Relaxed point defects in Mg2Te3O8 (C2/c)

Each is one defect in a periodic cell, named by the atoms that it adds and removes. Nearby atoms may have rearranged, and its site needn't be the most stable one. Unless it was free, the lattice is the bulk crystal's, which may come from another functional.

O in place of one Te atom (Mg12O49Te17, charge +4, atomic moments summing to 1.7 μB), loosely relaxed in r2SCAN:
78
Lattice="6.3199 -7.8474 -0.0046 6.3199 7.8474 -0.0046 -1.7122 0 11.4892" pbc="T T T"
O 9.538 2.922 0.202
O 9.679 -2.33 0.343
O 3.356 0.072 0.252
Te 1.739 1.074 0.594
Te 7.768 3.661 0.722
Te 7.62 -1.903 0.806
O 4.941 -2.799 1.028
O 11.144 -0.171 1.288
O 1.176 -0.664 1.449
O 7.725 -3.559 1.538
Mg 3.099 -1.56 1.625
O 7.551 1.972 1.607
Mg 9.205 0.849 1.745
O 5.17 3.109 1.807
Mg 3.235 3.565 1.777
O 2.425 1.767 2.193
O 8.466 4.558 2.213
O 8.215 -0.858 2.274
Te 5.983 6.839 2.754
Te 5.873 1.816 2.954
O 3.316 -0.783 3.495
O 9.613 1.832 3.455
O 5.812 -3.004 3.59
O 3.242 4.432 3.635
O 0.335 0.34 3.827
O 10.572 -0.697 3.878
Mg 8.709 -1.638 4.046
Mg 2.249 0.996 3.976
Mg 8.668 3.578 4.009
O 4.6 -3.254 4.248
O 6.776 2.91 4.159
O 6.573 -2.21 4.331
O 4.25 1.906 4.295
Te 10.235 0.923 4.964
Te 3.792 -1.445 5.178
Te 3.694 3.522 5.222
O 2.374 -2.681 5.378
O 8.638 -0.059 5.418
O 2.072 2.569 5.476
O 2.361 -0.097 5.967
O 8.881 2.514 6.007
O 8.742 -2.771 6.101
Te 0.675 -1 6.439
Te 7.228 1.622 6.422
Te 6.997 -3.599 6.52
O 4.141 2.549 7.242
O 0.345 0.68 7.31
O 6.815 3.304 7.333
Mg 2.414 -3.623 7.398
Mg 2.232 1.64 7.43
O 4.303 -2.918 7.47
O 6.78 -1.915 7.452
Mg 8.699 -1.03 7.468
O 10.658 -0.595 7.543
O 1.372 -1.857 7.928
O 7.593 -4.51 8.027
O 7.895 0.795 7.983
Te 4.969 -7.051 8.616
Te 5.092 3.6 8.573
Te 5.07 -1.76 8.72
O 2.547 0.804 9.213
O 2.636 -4.488 9.39
O 8.797 -1.828 9.422
Mg 1.487 -0.86 9.733
O 5.847 2.336 9.694
Mg 7.822 -3.619 9.827
Mg 7.751 1.726 9.767
O 3.45 3.365 9.808
O 5.909 -2.918 9.926
O 3.336 -1.905 9.925
O -0.335 -0.115 9.864
O 9.738 0.636 10.129
Te 3.094 1.683 10.773
Te 2.587 -3.391 10.894
O 0.952 -2.495 10.946
Te 8.851 -0.813 10.978
O 7.335 0.224 11.153
O 1.464 2.635 11.186

O in place of one Te atom (Mg12O49Te17, charge -2), loosely relaxed in r2SCAN:
78
Lattice="6.3199 -7.8474 -0.0046 6.3199 7.8474 -0.0046 -1.7122 0 11.4892" pbc="T T T"
O 3.657 -0.104 0.181
O 9.598 -2.537 0.315
O 9.6 2.69 0.327
Te 7.941 -1.625 0.621
Te 7.954 3.674 0.604
O 1.296 1.075 1.396
O 7.519 -3.313 1.522
Mg 3.195 -1.403 1.604
O 7.537 2.01 1.579
Mg 3.031 3.472 1.561
O 5.038 -2.313 1.671
O 1.3 -0.348 1.69
O 11.268 0.278 1.694
Mg 9.407 1.02 1.678
O 5.027 3.047 1.772
O 8.46 -0.738 2.196
O 8.498 4.617 2.152
O 2.195 1.758 2.312
Te 5.913 -3.471 2.834
Te 5.894 1.831 2.858
Te 5.916 7.08 2.889
O 3.302 -0.767 3.547
O 9.555 1.852 3.512
O 3.16 4.404 3.495
O 6.725 -2.272 4.019
Mg 8.651 -1.618 4.019
Mg 8.657 3.649 3.972
O 0.357 0.405 4.148
Mg 2.327 0.959 4.125
O 6.747 2.991 4.062
O 4.269 -3.352 4.154
O 10.578 -0.723 4.167
O 4.253 1.905 4.203
Te 3.87 -1.677 5.078
Te 10.131 0.988 5.091
Te 3.82 3.601 5.056
O 2.217 -2.6 5.416
O 8.5 0.021 5.402
O 2.194 2.65 5.477
O 8.747 -2.651 6.034
O 2.447 -0.056 6.04
O 8.788 2.534 6.034
Te 7.107 -3.603 6.386
Te 0.8 -0.986 6.428
Te 7.07 1.7 6.389
O 6.732 3.366 7.248
O 6.682 -1.915 7.279
O 0.372 0.691 7.3
Mg 2.302 -3.635 7.433
O 4.241 -3.024 7.419
Mg 8.572 -0.962 7.422
O 10.445 -0.193 7.396
O 4.238 2.279 7.422
Mg 2.31 1.626 7.467
O 7.674 -4.458 7.946
O 7.617 0.781 7.94
O 1.452 -1.84 7.961
Te 5.043 -1.814 8.603
Te 5.07 -7.047 8.691
Te 4.939 3.504 8.676
O 2.344 0.761 9.25
O 2.461 -4.51 9.262
O 8.704 -1.802 9.274
O -0.539 -0.596 9.665
Mg 7.87 -3.655 9.814
O 5.934 -2.951 9.78
Mg 7.794 1.621 9.771
O 5.952 2.396 9.803
O 3.432 -1.98 9.882
Mg 1.459 -0.992 9.859
O 9.71 0.713 9.936
O 3.44 3.374 9.861
Te 2.996 -3.626 10.829
Te 9.305 -0.966 10.848
Te 2.809 1.44 10.958
O 1.328 -2.703 11.117
O 7.641 -0.016 11.177
O 1.359 2.642 11.152

O in place of one Te atom (Mg12O49Te17, charge -4), loosely relaxed in r2SCAN:
78
Lattice="6.3199 -7.8474 -0.0046 6.3199 7.8474 -0.0046 -1.7122 0 11.4892" pbc="T T T"
O 3.247 0.035 0.235
O 9.582 -2.533 0.275
O 9.568 2.651 0.367
Te 7.967 3.64 0.615
Te 1.627 0.991 0.654
Te 7.725 -1.892 0.801
O 5.034 -2.254 0.991
O 1.186 -0.707 1.516
O 7.593 -3.561 1.553
Mg 3.261 -1.651 1.612
Mg 9.336 0.919 1.641
O 7.489 1.919 1.55
O 11.302 0.319 1.711
O 5.042 2.974 1.692
Mg 3.133 3.605 1.722
O 2.348 1.743 2.208
O 8.491 4.504 2.195
O 8.444 -0.869 2.25
Te 5.898 1.755 2.833
Te 5.903 7.006 2.847
O 3.317 -0.852 3.466
O 9.449 1.769 3.519
O 3.341 4.482 3.556
O 5.869 -1.321 3.923
O 0.453 0.362 3.967
O 6.739 2.927 4.033
Mg 8.742 -1.599 4.082
Mg 2.415 0.904 4.08
Mg 8.645 3.655 4.052
O 10.61 -0.678 4.204
O 4.277 1.898 4.193
O 4.197 -3.534 4.26
O 6.922 -2.131 4.533
Te 4.128 -1.804 4.9
Te 10.167 1.028 5.076
Te 3.841 3.571 5.123
O 2.193 2.651 5.392
O 2.073 -2.543 5.454
O 8.562 0.044 5.49
O 2.383 0.056 6.038
O 8.8 -2.708 6.089
O 8.734 2.564 6.059
Te 7.051 -3.55 6.331
Te 0.89 -1.081 6.293
Te 7.107 1.591 6.38
O 6.692 -1.922 7.335
O 0.314 0.655 7.33
O 6.63 3.272 7.268
Mg 8.597 -1.013 7.446
O 10.489 -0.341 7.415
Mg 2.173 1.615 7.396
O 4.138 2.253 7.436
Mg 2.29 -3.64 7.485
O 4.252 -3.12 7.488
O 7.648 -4.445 7.925
O 1.361 -1.872 7.932
O 7.662 0.759 7.961
Te 5.06 -7.026 8.59
Te 4.98 -1.832 8.607
Te 5.033 3.41 8.6
O 2.382 0.758 9.248
O 2.309 -4.402 9.323
O 8.701 -1.863 9.269
Mg 7.768 -3.602 9.777
O 5.863 -2.939 9.823
Mg 1.45 -1.05 9.764
O -0.437 -0.355 9.805
Mg 7.861 1.678 9.813
O 5.85 2.201 9.755
O 3.357 -1.912 9.853
O 9.726 0.662 9.894
O 3.386 3.297 9.914
Te 2.954 1.611 10.81
Te 9.177 -0.982 10.867
Te 3.06 -3.515 10.999
O 1.211 -2.714 11.133
O 7.622 0.058 11.151
O 1.323 2.567 11.158

O in place of one Te atom (Mg12O49Te17, charge -6), loosely relaxed in r2SCAN:
78
Lattice="6.3199 -7.8474 -0.0046 6.3199 7.8474 -0.0046 -1.7122 0 11.4892" pbc="T T T"
O 9.917 -2.693 0.186
O 3.245 0.012 0.253
O 9.585 2.635 0.309
Te 7.96 3.598 0.562
Te 1.627 1.006 0.659
O 4.95 -2.433 1.038
Te 6.919 -1.668 1.341
O 1.182 -0.702 1.516
O 7.492 1.924 1.508
O 7.486 -3.397 1.644
Mg 3.171 -1.658 1.566
Mg 9.296 0.826 1.652
O 5.03 3.087 1.711
Mg 3.094 3.838 1.659
O 11.291 0.359 1.776
O 8.472 4.494 2.129
O 2.348 1.811 2.193
O 8.406 -0.861 2.365
O 5.888 -1.006 2.869
Te 5.891 1.896 2.868
Te 5.891 7.018 2.868
O 3.37 -0.863 3.372
O 9.433 1.809 3.541
O 3.305 4.494 3.605
O 0.488 0.362 3.959
O 6.751 3.087 4.026
O 4.294 -3.4 4.089
Mg 2.483 0.828 4.083
Mg 8.686 3.836 4.075
Mg 8.608 -1.657 4.169
O 10.6 -0.703 4.219
O 4.288 1.925 4.226
Te 4.856 -1.67 4.393
O 6.829 -2.431 4.701
Te 10.156 1.006 5.075
Te 3.819 3.6 5.172
O 2.195 2.635 5.425
O 1.871 -2.693 5.549
O 8.538 0.012 5.483
O 2.436 -0.006 6.052
O 8.766 2.516 6.098
O 8.845 -2.753 6.173
Te 0.933 -1.146 6.27
Te 7.05 -3.629 6.38
Te 7.112 1.584 6.37
O 6.621 3.23 7.275
Mg 2.292 -3.602 7.388
O 4.232 -3.018 7.425
O 6.72 -1.953 7.363
O 10.481 -0.295 7.383
O 0.33 0.658 7.378
Mg 2.175 1.556 7.424
Mg 8.626 -1.047 7.48
O 4.172 2.161 7.455
O 7.608 0.702 7.94
O 7.779 -4.467 8
O 1.329 -1.893 7.961
Te 5.036 -6.994 8.612
Te 5.036 -1.849 8.613
Te 5.035 3.345 8.612
O 2.293 -4.467 9.224
O 8.745 -1.893 9.263
O 2.465 0.701 9.285
Mg 1.446 -1.047 9.744
Mg 7.781 -3.601 9.836
O 5.84 -3.018 9.801
O -0.41 -0.296 9.839
O 9.742 0.66 9.846
Mg 7.896 1.555 9.8
O 5.899 2.16 9.767
O 3.352 -1.954 9.865
O 3.45 3.229 9.948
Te 3.02 -3.631 10.846
Te 2.959 1.584 10.854
Te 9.14 -1.145 10.954
O 1.225 -2.754 11.05
O 1.305 2.516 11.125
O 7.635 -0.007 11.171

O in place of one Te atom (Mg12O49Te17, charge +1, atomic moments summing to 0.9 μB), loosely relaxed in r2SCAN:
78
Lattice="6.3199 -7.8474 -0.0046 6.3199 7.8474 -0.0046 -1.7122 0 11.4892" pbc="T T T"
O 9.589 -2.517 0.318
O 9.64 2.767 0.339
O 4.242 0.175 0.536
Te 7.937 -1.576 0.642
Te 7.99 3.728 0.554
O 1.524 0.961 1.206
O 4.846 2.664 1.349
O 1.428 -0.363 1.549
O 7.479 2.032 1.45
O 7.523 -3.263 1.571
Mg 2.983 3.639 1.567
O 5.091 -2.322 1.697
Mg 3.301 -1.496 1.659
O 11.311 0.444 1.737
Mg 9.396 1.076 1.663
O 8.464 4.642 2.131
O 8.474 -0.7 2.215
O 2.046 1.724 2.221
Te 5.886 1.709 2.722
Te 5.915 -3.508 2.867
Te 5.765 7.14 2.957
O 3.276 4.456 3.432
O 3.293 -0.795 3.544
O 9.407 1.857 3.532
O 6.564 3.069 3.803
O 4.187 1.922 3.935
Mg 8.533 3.678 3.925
Mg 8.623 -1.616 4.035
O 4.225 -3.39 4.129
O 6.726 -2.333 4.082
O 0.384 0.435 4.09
O 10.549 -0.67 4.193
Mg 2.354 0.901 4.152
Te 3.86 3.562 4.972
Te 3.856 -1.733 5.075
Te 10.053 1.084 5.122
O 2.167 -2.614 5.394
O 2.253 2.606 5.401
O 8.477 0.026 5.452
O 8.817 -2.7 5.978
O 2.445 -0.081 6.049
O 8.659 2.541 6.035
Te 7.178 -3.638 6.398
Te 0.783 -0.992 6.39
Te 7.035 1.562 6.427
O 6.762 -1.961 7.29
O 6.635 3.255 7.341
Mg 2.285 -3.662 7.419
O 4.23 -3.027 7.371
O 10.492 -0.188 7.395
O 0.421 0.66 7.351
Mg 8.654 -1.019 7.455
Mg 2.309 1.552 7.499
O 4.263 2.006 7.554
O 1.375 -1.913 7.904
O 7.843 -4.456 7.963
O 7.631 0.718 7.971
Te 5.032 -1.786 8.526
Te 5.105 -7.043 8.702
Te 5.04 3.284 8.656
O 2.407 -4.46 9.284
O 8.81 -1.86 9.317
O 2.264 0.767 9.432
Mg 1.453 -1.081 9.706
O -0.483 -0.543 9.743
Mg 7.764 -3.553 9.785
O 5.882 -2.899 9.754
O 3.409 -1.926 9.8
Mg 7.861 1.605 9.806
O 9.742 0.701 9.934
O 5.981 2.257 9.88
O 3.456 3.129 10.158
Te 3.042 -3.56 10.806
Te 9.337 -0.952 10.88
Te 2.55 1.703 11.018
O 1.414 -2.545 11.183
O 7.674 -0.006 11.198
O 1.037 2.738 11.158

O in place of one Te atom (Mg12O49Te17, charge -1, atomic moments summing to 0.9 μB), loosely relaxed in r2SCAN:
78
Lattice="6.3199 -7.8474 -0.0046 6.3199 7.8474 -0.0046 -1.7122 0 11.4892" pbc="T T T"
O 3.666 -0.11 0.203
O 9.61 -2.529 0.312
O 9.59 2.69 0.314
Te 7.951 -1.623 0.628
Te 7.952 3.688 0.579
O 1.38 1.088 1.342
O 7.55 -3.324 1.54
O 1.357 -0.257 1.533
Mg 3.101 3.572 1.539
Mg 3.282 -1.462 1.61
O 7.532 2.028 1.576
O 5.092 -2.322 1.669
O 11.279 0.394 1.729
Mg 9.382 1.047 1.68
O 5.016 3.007 1.751
O 8.494 4.626 2.133
O 8.494 -0.748 2.204
O 2.191 1.72 2.244
Te 5.935 -3.497 2.841
Te 5.916 1.833 2.858
Te 5.769 7.106 2.949
O 3.277 -0.798 3.537
O 9.503 1.849 3.539
O 3.185 4.41 3.492
Mg 8.629 3.668 3.947
O 6.727 -2.292 4.029
Mg 8.637 -1.63 4.036
O 4.261 -3.367 4.134
O 0.391 0.427 4.062
O 6.718 3.025 4.058
O 10.584 -0.729 4.186
Mg 2.361 0.917 4.177
O 4.23 1.89 4.164
Te 3.869 -1.707 5.073
Te 3.816 3.58 5.056
Te 10.066 1.054 5.154
O 2.218 -2.621 5.424
O 8.504 -0.009 5.412
O 2.186 2.626 5.447
O 8.751 -2.679 6.023
O 8.776 2.502 6.045
O 2.445 -0.068 6.052
Te 7.104 -3.614 6.391
Te 0.799 -0.993 6.445
Te 7.016 1.701 6.416
O 6.741 3.373 7.237
O 6.694 -1.93 7.284
O 0.368 0.683 7.31
Mg 2.307 -3.637 7.434
O 4.242 -3.011 7.416
Mg 8.568 -0.967 7.425
O 10.439 -0.182 7.403
O 4.234 2.268 7.432
Mg 2.31 1.61 7.488
O 7.688 -4.469 7.943
O 7.591 0.774 7.946
O 1.434 -1.854 7.97
Te 5.049 -1.808 8.61
Te 5.071 -7.031 8.696
Te 4.911 3.511 8.684
O 2.455 -4.514 9.254
O 8.715 -1.806 9.277
O 2.344 0.747 9.269
O -0.528 -0.547 9.709
Mg 7.861 -3.672 9.814
O 5.934 -2.955 9.786
Mg 7.774 1.628 9.773
O 5.931 2.408 9.813
O 3.433 -1.988 9.883
Mg 1.456 -0.996 9.858
O 9.701 0.726 9.932
O 3.425 3.394 9.861
Te 3.005 -3.645 10.817
Te 9.302 -0.951 10.839
Te 2.824 1.438 10.963
O 1.345 -2.699 11.125
O 7.632 -0.018 11.181
O 1.357 2.617 11.19

O in place of one Te atom (Mg12O49Te17, charge -3, atomic moments summing to 0.8 μB), loosely relaxed in r2SCAN:
78
Lattice="6.3199 -7.8474 -0.0046 6.3199 7.8474 -0.0046 -1.7122 0 11.4892" pbc="T T T"
O 3.246 0.046 0.238
O 9.596 -2.536 0.261
O 9.57 2.658 0.369
Te 7.965 3.646 0.603
Te 1.625 1 0.656
Te 7.761 -1.88 0.788
O 5.018 -2.236 1.019
O 1.198 -0.701 1.52
O 7.603 -3.534 1.568
Mg 3.233 -1.642 1.62
Mg 9.36 0.93 1.634
O 7.492 1.925 1.554
O 11.323 0.318 1.71
O 5.043 2.981 1.692
Mg 3.131 3.598 1.723
O 8.478 -0.859 2.233
O 2.34 1.75 2.214
O 8.486 4.501 2.189
Te 5.911 1.772 2.825
Te 5.923 7.004 2.846
O 3.272 -0.873 3.489
O 9.458 1.755 3.515
O 3.332 4.46 3.564
O 5.921 -1.366 3.772
O 0.459 0.355 3.989
O 6.731 2.948 4.034
Mg 8.651 3.607 4.013
Mg 8.821 -1.598 4.051
Mg 2.406 0.907 4.076
O 10.634 -0.681 4.211
O 4.27 1.893 4.206
O 4.186 -3.529 4.27
O 6.893 -2.1 4.325
Te 3.937 -1.845 4.981
Te 10.16 1.018 5.081
Te 3.85 3.554 5.128
O 2.192 2.644 5.434
O 2.101 -2.544 5.453
O 8.553 0.022 5.469
O 2.392 0.025 6.049
O 8.762 -2.695 6.056
O 8.73 2.559 6.055
Te 0.829 -1.015 6.343
Te 7.081 -3.611 6.388
Te 7.096 1.607 6.391
O 6.681 -1.938 7.287
O 0.323 0.675 7.321
O 6.641 3.284 7.279
Mg 8.587 -1.01 7.44
O 10.493 -0.344 7.413
Mg 2.221 1.589 7.417
O 4.159 2.252 7.441
Mg 2.271 -3.642 7.519
O 4.217 -3.073 7.455
O 1.343 -1.859 7.939
O 7.665 -4.472 7.958
O 7.663 0.763 7.961
Te 5.022 -7.025 8.612
Te 4.972 -1.824 8.611
Te 5.03 3.416 8.62
O 2.342 -4.401 9.343
O 8.693 -1.862 9.26
O 2.387 0.747 9.257
Mg 7.778 -3.603 9.811
O 5.866 -2.958 9.79
Mg 1.447 -1.051 9.78
O -0.44 -0.341 9.804
Mg 7.864 1.688 9.818
O 5.862 2.213 9.768
O 3.372 -1.903 9.864
O 9.726 0.669 9.884
O 3.387 3.289 9.917
Te 2.952 1.6 10.821
Te 9.184 -0.987 10.858
Te 3.063 -3.501 11.029
O 1.212 -2.707 11.129
O 7.635 0.057 11.15
O 1.325 2.569 11.166

O in place of one Te atom (Mg12O49Te17, charge -5, atomic moments summing to 0.8 μB), loosely relaxed in r2SCAN:
78
Lattice="6.3199 -7.8474 -0.0046 6.3199 7.8474 -0.0046 -1.7122 0 11.4892" pbc="T T T"
O 9.944 -2.683 0.209
O 3.238 0.018 0.263
O 9.594 2.635 0.309
Te 7.97 3.607 0.556
Te 1.626 1.002 0.684
O 4.956 -2.436 1.052
Te 6.927 -1.653 1.34
O 1.171 -0.71 1.525
O 7.496 1.934 1.512
O 7.518 -3.376 1.61
Mg 3.167 -1.662 1.578
Mg 9.298 0.837 1.645
O 11.291 0.289 1.738
O 5.026 3.079 1.706
Mg 3.094 3.812 1.69
O 8.47 4.5 2.13
O 2.311 1.809 2.219
O 8.422 -0.848 2.355
O 5.893 -1.021 2.871
Te 5.89 1.899 2.868
Te 5.89 6.974 2.867
O 3.361 -0.848 3.38
O 9.47 1.808 3.515
O 3.308 4.499 3.604
O 0.487 0.295 3.991
O 6.756 3.076 4.031
Mg 8.688 3.811 4.045
O 4.263 -3.378 4.118
Mg 2.481 0.837 4.09
Mg 8.613 -1.662 4.157
O 10.61 -0.71 4.208
O 4.284 1.933 4.223
Te 4.853 -1.655 4.396
O 6.826 -2.44 4.687
Te 10.156 1.002 5.049
Te 3.808 3.606 5.179
O 2.185 2.635 5.426
O 1.843 -2.684 5.527
O 8.545 0.017 5.472
O 2.421 0.012 6.081
O 8.774 2.537 6.076
O 8.843 -2.758 6.166
Te 0.954 -1.153 6.266
Te 7.034 -3.624 6.358
Te 7.127 1.594 6.376
O 6.697 -1.946 7.344
O 6.639 3.241 7.283
Mg 2.301 -3.613 7.418
O 4.219 -3.007 7.431
O 10.487 -0.392 7.407
O 0.264 0.726 7.354
Mg 2.178 1.6 7.431
Mg 8.596 -1.077 7.453
O 4.18 2.162 7.456
O 7.67 0.72 7.94
O 7.766 -4.459 7.997
O 1.347 -1.876 7.957
Te 5.037 -7.109 8.611
Te 5.036 -1.83 8.612
Te 5.034 3.35 8.611
O 2.307 -4.459 9.23
O 8.725 -1.876 9.267
O 2.404 0.72 9.285
Mg 7.77 -3.613 9.807
O 5.851 -3.006 9.796
Mg 1.475 -1.076 9.77
O -0.417 -0.392 9.818
Mg 7.891 1.601 9.794
O 5.89 2.163 9.766
O 3.374 -1.946 9.882
O 9.808 0.726 9.876
O 3.433 3.243 9.943
Te 2.944 1.596 10.849
Te 3.034 -3.621 10.867
Te 9.115 -1.149 10.957
O 1.227 -2.756 11.061
O 7.646 0.012 11.142
O 1.296 2.538 11.148

Mg in place of one O atom (Mg13O47Te18, charge +2), loosely relaxed in r2SCAN:
78
Lattice="6.3199 -7.8474 -0.0046 6.3199 7.8474 -0.0046 -1.7122 0 11.4892" pbc="T T T"
O 9.57 -2.572 0.283
O 9.652 2.638 0.315
O 3.271 0.076 0.427
Te 7.957 -1.574 0.612
Te 1.534 0.848 0.551
Te 8.006 3.595 0.66
O 1.15 -0.857 1.393
O 7.503 -3.234 1.59
Mg 9.444 0.973 1.649
O 7.59 1.924 1.613
O 5.075 -2.053 1.69
Mg 3.107 -1.603 1.694
O 11.45 0.374 1.705
O 5.012 2.903 1.714
Mg 3.09 3.641 1.68
O 8.567 -0.751 2.192
O 8.63 4.436 2.218
O 1.579 1.772 2.332
Mg 5.803 -6.003 2.766
Te 5.898 -3.199 2.878
Te 5.927 1.76 2.88
Te 5.948 6.849 2.913
O 3.144 -0.747 3.537
O 10.089 1.892 3.509
O 3.17 4.429 3.536
Mg 8.689 -1.597 4.025
O 6.738 -2.094 4.091
Mg 2.457 1.046 4.078
O 6.818 2.914 4.054
Mg 8.741 3.607 4.056
O 4.276 -3.199 4.172
O 10.603 -0.762 4.232
O 4.259 1.938 4.16
Te 3.788 -1.559 5.121
Te 3.808 3.615 5.101
Te 10.218 0.904 5.196
O 8.519 0.063 5.34
O 2.171 2.638 5.433
O 2.182 -2.564 5.472
O 2.331 -0.018 5.991
O 8.809 2.543 5.969
O 8.745 -2.675 6.066
Te 7.076 -3.582 6.416
Te 0.744 -1.038 6.426
Te 7.114 1.643 6.366
O 6.691 -1.908 7.327
O 0.337 0.645 7.342
O 6.72 3.303 7.287
Mg 2.318 -3.641 7.431
O 4.207 -2.907 7.4
O 10.505 -0.36 7.429
O 4.183 2.25 7.438
Mg 8.591 -1.03 7.47
Mg 2.25 1.611 7.48
O 7.739 0.776 7.911
O 7.624 -4.483 7.961
O 1.354 -1.879 7.966
Te 5.022 -7.03 8.637
Te 5.042 -1.75 8.613
Te 5.034 3.417 8.625
O 2.465 -4.49 9.272
O 8.728 -1.892 9.286
O 2.343 0.784 9.342
Mg 7.764 -3.641 9.81
O 5.853 -2.945 9.802
Mg 1.493 -1.015 9.797
O -0.42 -0.338 9.847
Mg 7.824 1.597 9.772
O 5.901 2.247 9.794
O 3.388 -1.909 9.895
O 9.733 0.644 9.926
O 3.378 3.298 9.942
Te 3.013 -3.585 10.813
Te 9.3 -1.046 10.846
Te 2.967 1.648 10.894
O 1.353 -2.67 11.177
O 7.668 -0.054 11.185
O 1.305 2.572 11.297

Mg in place of one O atom (Mg13O47Te18, charge +4), loosely relaxed in r2SCAN:
78
Lattice="6.3199 -7.8474 -0.0046 6.3199 7.8474 -0.0046 -1.7122 0 11.4892" pbc="T T T"
O 9.596 -2.606 0.28
O 9.625 2.624 0.384
O 3.255 0.056 0.463
Te 1.625 1.028 0.528
Te 7.986 -1.61 0.645
Te 7.96 3.556 0.666
O 1.161 -0.862 1.418
O 5.054 -2.167 1.646
O 7.552 -3.249 1.669
Mg 3.128 -1.644 1.689
O 11.436 0.315 1.73
Mg 9.427 0.969 1.683
O 7.589 1.914 1.699
O 5.086 2.97 1.723
Mg 3.196 3.723 1.724
O 8.662 -0.796 2.223
O 8.437 4.491 2.231
O 1.589 1.777 2.3
Te 6.034 6.74 2.583
Te 5.861 -3.282 2.865
Te 5.883 1.739 2.893
Mg 5.836 -6.116 2.954
O 3.133 -0.803 3.541
O 10.128 1.831 3.582
O 3.338 4.567 3.57
Mg 8.518 -1.685 4.009
O 0.192 0.104 3.958
Mg 8.636 3.638 4.021
O 4.211 -3.283 4.126
O 6.625 -2.145 4.102
Mg 2.349 0.953 4.103
O 4.17 1.945 4.087
O 6.776 2.823 4.161
Te 3.766 -1.64 5.11
Te 3.746 3.574 5.122
O 8.868 -0.14 5.226
Te 10.163 1.176 5.412
O 2.097 2.613 5.376
O 2.156 -2.646 5.478
O 8.683 -2.731 6.028
O 2.328 -0.085 6.027
O 8.787 2.431 5.978
Te 7.024 -3.642 6.441
Te 0.727 -1.077 6.445
Te 6.916 1.612 6.398
O 6.688 3.275 7.243
O 6.673 -1.961 7.339
O 0.312 0.618 7.35
O 4.21 -3.028 7.45
Mg 8.575 -1.061 7.405
O 10.409 -0.13 7.384
Mg 2.289 -3.641 7.489
Mg 2.229 1.529 7.496
O 4.194 2.128 7.472
O 7.633 0.725 7.871
O 7.646 -4.531 7.967
O 1.335 -1.916 7.986
Te 5.003 -1.8 8.628
Te 5.059 -6.973 8.683
Te 4.942 3.349 8.674
O 8.755 -1.91 9.227
O 2.365 -4.52 9.298
O 2.292 0.737 9.389
Mg 7.756 -3.634 9.786
O 5.867 -2.937 9.844
Mg 1.441 -1.09 9.807
O -0.484 -0.407 9.819
Mg 7.777 1.559 9.764
O 5.853 2.2 9.812
O 3.355 -1.968 9.91
O 9.705 0.665 9.898
O 3.321 3.237 9.968
Te 2.976 -3.637 10.837
Te 9.299 -1.031 10.772
Te 2.981 1.56 10.917
O 1.323 -2.704 11.226
O 7.662 -0.081 11.169
O 1.297 2.51 11.383

Mg in place of one O atom (Mg13O47Te18, charge -2), loosely relaxed in r2SCAN:
78
Lattice="6.3199 -7.8474 -0.0046 6.3199 7.8474 -0.0046 -1.7122 0 11.4892" pbc="T T T"
O 3.707 -0.038 0.163
O 9.609 -2.502 0.27
O 9.672 2.655 0.33
Te 7.934 -1.634 0.612
Te 8.008 3.628 0.555
O 1.351 -0.667 1.446
O 7.586 -3.346 1.523
Te 1.067 1.382 1.462
Mg 3.239 3.699 1.511
Mg 3.283 -1.39 1.568
Mg 9.404 0.94 1.643
O 7.601 1.962 1.586
O 5.136 -2.235 1.671
O 11.241 -0.435 1.71
O 5.12 3.047 1.756
Te 6.212 5.949 2.067
O 8.42 -0.746 2.199
O 8.505 4.571 2.158
Te 5.946 1.785 2.836
Te 5.923 -3.42 2.881
Mg 5.474 -7.328 3.345
O 3.316 -0.674 3.516
O 9.928 1.751 3.516
O 3.265 4.502 3.453
O 6.794 -2.244 4.043
O 6.832 2.926 4.021
Mg 8.76 3.611 4
O 4.3 -3.275 4.117
Mg 8.719 -1.539 4.054
O 4.253 1.981 4.112
Mg 2.361 1.008 4.245
O 10.542 -0.645 4.481
O 0.534 0.476 4.662
Te 3.89 3.684 5.033
Te 3.842 -1.584 5.085
O 2.234 -2.559 5.34
Te 10.076 0.972 5.381
O 2.265 2.734 5.429
O 8.349 0.12 5.472
O 8.777 -2.613 6.006
O 8.673 2.624 5.995
O 2.56 -0.039 6.113
Te 7.138 -3.591 6.333
Te 0.732 -0.834 6.28
Te 6.972 1.763 6.394
O 6.665 -1.914 7.222
O 0.342 0.767 7.335
O 6.69 3.44 7.269
Mg 2.227 -3.493 7.4
O 4.212 -2.992 7.392
Mg 8.48 -0.921 7.419
O 10.368 -0.124 7.42
O 4.254 2.371 7.409
Mg 2.347 1.646 7.459
O 7.707 -4.433 7.901
O 1.431 -1.723 7.893
O 7.549 0.839 7.936
Te 5.044 -1.798 8.564
Te 5.079 -6.982 8.701
Te 4.964 3.607 8.656
O 2.45 -4.45 9.231
O 8.613 -1.773 9.22
O 2.382 0.812 9.24
O 5.919 -2.964 9.739
O -0.55 -0.524 9.691
Mg 7.796 1.665 9.748
Mg 7.874 -3.641 9.76
Mg 1.466 -0.953 9.773
O 5.969 2.474 9.79
O 3.461 3.416 9.835
O 3.443 -1.937 9.869
O 9.664 0.756 9.899
Te 3.043 -3.599 10.786
Te 9.286 -0.955 10.781
Te 2.894 1.489 10.917
O 1.375 -2.69 11.15
O 7.614 0.002 11.176
O 1.473 2.709 11.185
